Relaxed surfaces of Al3Fe7 (R-3m)

Miller indices refer to the conventional cell with roughly a = 4.1 Å, c = 25.1 Å. A slab's termination, or an adsorbate's site, needn't be the most stable one. Unless it was free, the lattice is the bulk crystal's, which may come from another functional.

A (0001) slab with CO2H added as an adsorbate (24 Al, 1 C, 56 Fe, 1 H and 2 O atoms, net moment 115 μB), relaxed in RPBE with the first 42 atoms held:
84
Lattice="4.1037 7.1077 0 -4.1037 7.1077 0 0 0 30.9028" pbc="T T F"
Fe 0 7.017 6.13
Fe 0 14.125 6.13
Al -2.052 5.522 6.466
Al 2.052 5.522 6.466
Al 0 2.437 6.701
Al 0 9.545 6.701
Fe -2.052 8.067 7.344
Fe 2.052 8.067 7.344
Fe 0 4.794 7.558
Fe 0 11.902 7.558
Fe -2.052 10.568 8.204
Fe 2.052 10.568 8.204
Fe 0 7.099 8.48
Fe 0 14.206 8.48
Fe -2.052 5.849 9.099
Fe 2.052 5.849 9.099
Fe 0 2.395 9.206
Fe 0 9.502 9.206
Al -2.052 8.237 9.948
Al 2.052 8.237 9.948
Al 0 4.756 10.072
Al 0 11.864 10.072
Fe -2.052 10.611 10.75
Fe 2.052 10.611 10.75
Fe 0 0.017 10.901
Fe 0 7.125 10.901
Fe 0 2.377 11.702
Fe -2.052 5.893 11.678
Fe 2.052 5.893 11.678
Fe 0 9.485 11.702
Fe -2.052 8.268 12.486
Fe 2.052 8.268 12.486
Fe 0 4.752 12.581
Fe 0 11.859 12.581
Al -2.052 10.637 13.264
Al 2.052 10.637 13.264
Al 0 0.017 13.367
Al 0 7.125 13.367
Fe 0 2.402 14.218
Fe -2.052 5.89 14.185
Fe 2.052 5.89 14.185
Fe 0 9.51 14.218
Al -2.053 8.277 15.022
Al 2.051 8.279 15.022
Al -0.004 4.765 15.137
Al 0.004 11.871 15.144
Fe 2.046 3.543 15.83
Fe 2.058 10.646 15.848
Fe -0.003 0.033 15.925
Fe -0.001 7.14 15.904
Fe -2.052 5.919 16.694
Fe 2.048 5.92 16.687
Fe -0.003 9.521 16.708
Fe 0.002 2.409 16.754
Fe -2.033 8.274 17.489
Fe 2.038 8.288 17.477
Fe -0.005 4.812 17.644
Fe -0.003 11.904 17.664
Al 1.997 3.526 18.333
Al -2.005 3.533 18.368
Al 0.007 7.169 18.42
Al -0.004 0.117 18.452
Fe -2.067 5.926 19.186
Fe 2.067 5.907 19.164
Fe -0.009 9.59 19.24
Fe 0.003 2.44 19.748
Fe -1.959 8.288 19.891
Fe 1.975 8.29 19.879
Fe -0.006 4.949 20.184
Fe 0.004 11.943 20.202
Fe 2.004 3.539 20.829
Fe -2.026 3.549 20.877
Fe 0.015 0.265 21.006
Fe 0.008 7.335 21.02
Al 2.076 5.934 21.655
Al -2.071 5.957 21.694
Al -0.032 9.783 21.847
Fe 2.201 8.518 22.164
Fe -2.282 8.567 22.23
Al -0.036 3.38 22.269
C 1.208 2.151 23.992
O 0.353 3.131 24.11
O -2.442 8.772 25.16
H 1.236 2.179 25.883

A (0001) slab with CO2H added as an adsorbate (24 Al, 1 C, 56 Fe, 1 H and 2 O atoms, net moment 114.6 μB), relaxed in RPBE with the first 42 atoms held:
84
Lattice="4.1037 7.1077 0 -4.1037 7.1077 0 0 0 30.9028" pbc="T T F"
Fe 0 7.017 6.13
Fe 0 14.125 6.13
Al -2.052 5.522 6.466
Al 2.052 5.522 6.466
Al 0 2.437 6.701
Al 0 9.545 6.701
Fe -2.052 8.067 7.344
Fe 2.052 8.067 7.344
Fe 0 4.794 7.558
Fe 0 11.902 7.558
Fe -2.052 10.568 8.204
Fe 2.052 10.568 8.204
Fe 0 7.099 8.48
Fe 0 14.206 8.48
Fe -2.052 5.849 9.099
Fe 2.052 5.849 9.099
Fe 0 2.395 9.206
Fe 0 9.502 9.206
Al -2.052 8.237 9.948
Al 2.052 8.237 9.948
Al 0 4.756 10.072
Al 0 11.864 10.072
Fe -2.052 10.611 10.75
Fe 2.052 10.611 10.75
Fe 0 0.017 10.901
Fe 0 7.125 10.901
Fe 0 2.377 11.702
Fe -2.052 5.893 11.678
Fe 2.052 5.893 11.678
Fe 0 9.485 11.702
Fe -2.052 8.268 12.486
Fe 2.052 8.268 12.486
Fe 0 4.752 12.581
Fe 0 11.859 12.581
Al -2.052 10.637 13.264
Al 2.052 10.637 13.264
Al 0 0.017 13.367
Al 0 7.125 13.367
Fe 0 2.402 14.218
Fe -2.052 5.89 14.185
Fe 2.052 5.89 14.185
Fe 0 9.51 14.218
Al -2.054 8.271 15.038
Al 2.053 8.272 15.036
Al 0.001 4.765 15.134
Al 0 11.878 15.137
Fe -2.05 10.647 15.807
Fe 2.05 10.647 15.813
Fe 0.001 7.132 15.913
Fe -0.003 0.027 15.953
Fe 0.001 2.406 16.715
Fe -2.047 5.914 16.687
Fe 2.046 5.911 16.718
Fe 0 9.504 16.722
Fe -2.071 8.266 17.51
Fe 2.077 8.265 17.504
Fe -0.011 4.789 17.646
Fe 0.01 11.914 17.648
Al 2.053 3.555 18.294
Al 2.047 10.629 18.312
Al 0.008 7.165 18.443
Al -0.007 0.05 18.552
Fe -2.042 5.879 19.16
Fe 0.009 2.456 19.259
Fe 2.045 5.901 19.257
Fe -0.015 9.555 19.288
Fe -2.071 8.275 19.921
Fe 2.059 8.319 19.924
Fe -0.002 4.835 20.17
Fe -0.004 11.95 20.176
Fe -2.031 10.569 20.778
Fe 2.051 10.63 20.821
Fe 0.018 7.353 21.034
Fe -0.01 0.218 21.293
Al -2.006 5.885 21.635
Al 0.024 2.794 21.842
Al 1.935 5.707 21.762
Al 0.011 9.93 21.914
Fe 2.057 8.475 22.246
Fe -1.987 8.431 22.26
C 3.671 6.852 23.122
O 2.67 6.064 23.474
O -3.792 7.241 24.214
H -0.077 13.914 25.004

A (0001) slab (24 Al and 56 Fe atoms, net moment 115.4 μB), relaxed in RPBE with the first 42 atoms held:
80
Lattice="4.1037 7.1077 0 -4.1037 7.1077 0 0 0 30.9028" pbc="T T F"
Fe 0 7.017 6.13
Fe 0 14.125 6.13
Al -2.052 5.522 6.466
Al 2.052 5.522 6.466
Al 0 2.437 6.701
Al 0 9.545 6.701
Fe -2.052 8.067 7.344
Fe 2.052 8.067 7.344
Fe 0 4.794 7.558
Fe 0 11.902 7.558
Fe -2.052 10.568 8.204
Fe 2.052 10.568 8.204
Fe 0 7.099 8.48
Fe 0 14.206 8.48
Fe -2.052 5.849 9.099
Fe 2.052 5.849 9.099
Fe 0 2.395 9.206
Fe 0 9.502 9.206
Al -2.052 8.237 9.948
Al 2.052 8.237 9.948
Al 0 4.756 10.072
Al 0 11.864 10.072
Fe -2.052 10.611 10.75
Fe 2.052 10.611 10.75
Fe 0 0.017 10.901
Fe 0 7.125 10.901
Fe 0 2.377 11.702
Fe -2.052 5.893 11.678
Fe 2.052 5.893 11.678
Fe 0 9.485 11.702
Fe -2.052 8.268 12.486
Fe 2.052 8.268 12.486
Fe 0 4.752 12.581
Fe 0 11.859 12.581
Al -2.052 10.637 13.264
Al 2.052 10.637 13.264
Al 0 0.017 13.367
Al 0 7.125 13.367
Fe 0 2.402 14.218
Fe -2.052 5.89 14.185
Fe 2.052 5.89 14.185
Fe 0 9.51 14.218
Al -2.051 8.28 15.035
Al 2.051 8.28 15.035
Al 0 4.761 15.119
Al 0 11.868 15.142
Fe 0 0.029 15.909
Fe -2.045 3.542 15.854
Fe 2.044 3.542 15.854
Fe 0 7.132 15.905
Fe 0 2.395 16.75
Fe -2.055 5.92 16.692
Fe 2.054 5.92 16.692
Fe -0.001 9.512 16.711
Fe -2.028 8.282 17.507
Fe 2.027 8.282 17.506
Fe 0 4.8 17.604
Fe -0.001 11.881 17.657
Al -0.001 0.111 18.411
Al -1.988 3.521 18.376
Al 1.987 3.521 18.377
Al -0.001 7.149 18.421
Fe -2.085 5.909 19.185
Fe 2.083 5.909 19.185
Fe 0 9.579 19.236
Fe -0.001 2.42 19.796
Fe -1.946 8.268 19.935
Fe 1.945 8.268 19.934
Fe -0.001 4.946 20.11
Fe -0.001 11.901 20.191
Fe -0.001 0.174 20.902
Fe -2.013 3.544 20.877
Fe 2.01 3.544 20.878
Fe 0.001 7.245 21.015
Al -2.101 5.961 21.688
Al 2.1 5.961 21.69
Al -0.002 9.648 21.81
Fe -2.536 8.622 22.189
Fe 2.53 8.62 22.188
Al -0.003 3.572 22.305

A (0001) slab with CO2H added as an adsorbate (24 Al, 1 C, 56 Fe, 1 H and 2 O atoms, net moment 114.9 μB), relaxed in RPBE with the first 42 atoms held:
84
Lattice="4.1037 7.1077 0 -4.1037 7.1077 0 0 0 30.9028" pbc="T T F"
Fe 0 7.017 6.13
Fe 0 14.125 6.13
Al -2.052 5.522 6.466
Al 2.052 5.522 6.466
Al 0 2.437 6.701
Al 0 9.545 6.701
Fe -2.052 8.067 7.344
Fe 2.052 8.067 7.344
Fe 0 4.794 7.558
Fe 0 11.902 7.558
Fe -2.052 10.568 8.204
Fe 2.052 10.568 8.204
Fe 0 7.099 8.48
Fe 0 14.206 8.48
Fe -2.052 5.849 9.099
Fe 2.052 5.849 9.099
Fe 0 2.395 9.206
Fe 0 9.502 9.206
Al -2.052 8.237 9.948
Al 2.052 8.237 9.948
Al 0 4.756 10.072
Al 0 11.864 10.072
Fe -2.052 10.611 10.75
Fe 2.052 10.611 10.75
Fe 0 0.017 10.901
Fe 0 7.125 10.901
Fe 0 2.377 11.702
Fe -2.052 5.893 11.678
Fe 2.052 5.893 11.678
Fe 0 9.485 11.702
Fe -2.052 8.268 12.486
Fe 2.052 8.268 12.486
Fe 0 4.752 12.581
Fe 0 11.859 12.581
Al -2.052 10.637 13.264
Al 2.052 10.637 13.264
Al 0 0.017 13.367
Al 0 7.125 13.367
Fe 0 2.402 14.218
Fe -2.052 5.89 14.185
Fe 2.052 5.89 14.185
Fe 0 9.51 14.218
Al -2.052 8.275 15.031
Al 2.052 8.274 15.041
Al 0.003 4.767 15.136
Al -0.003 11.874 15.136
Fe -2.052 10.65 15.81
Fe 2.052 10.654 15.804
Fe -0.001 0.025 15.918
Fe 0 7.132 15.918
Fe -0.003 2.398 16.711
Fe -2.052 5.916 16.689
Fe 2.052 5.921 16.738
Fe 0.003 9.506 16.711
Fe -2.052 8.278 17.496
Fe 2.052 8.277 17.519
Fe -0.013 4.787 17.648
Fe 0.013 11.895 17.648
Al 2.052 3.576 18.296
Al 2.052 10.628 18.294
Al -0.008 0.043 18.453
Al 0.008 7.151 18.453
Fe 0.02 2.446 19.25
Fe -2.052 5.861 19.175
Fe 2.051 5.932 19.334
Fe -0.02 9.554 19.25
Fe -2.052 8.251 19.905
Fe 2.052 8.372 19.956
Fe 0.013 4.821 20.207
Fe -0.014 11.929 20.207
Fe -2.052 3.556 20.791
Fe -2.052 10.538 20.777
Fe -0.069 0.172 21.047
Fe 0.068 7.281 21.046
Al -2.051 5.889 21.676
Al -0.039 2.693 21.835
Al 0.037 9.802 21.837
Al 2.051 5.65 21.911
Fe -2.052 8.387 22.229
Fe 2.051 8.287 22.345
O 2.051 5.473 23.811
O 2.052 7.705 24.26
C 2.052 6.488 24.598
H 2.052 6.26 25.679
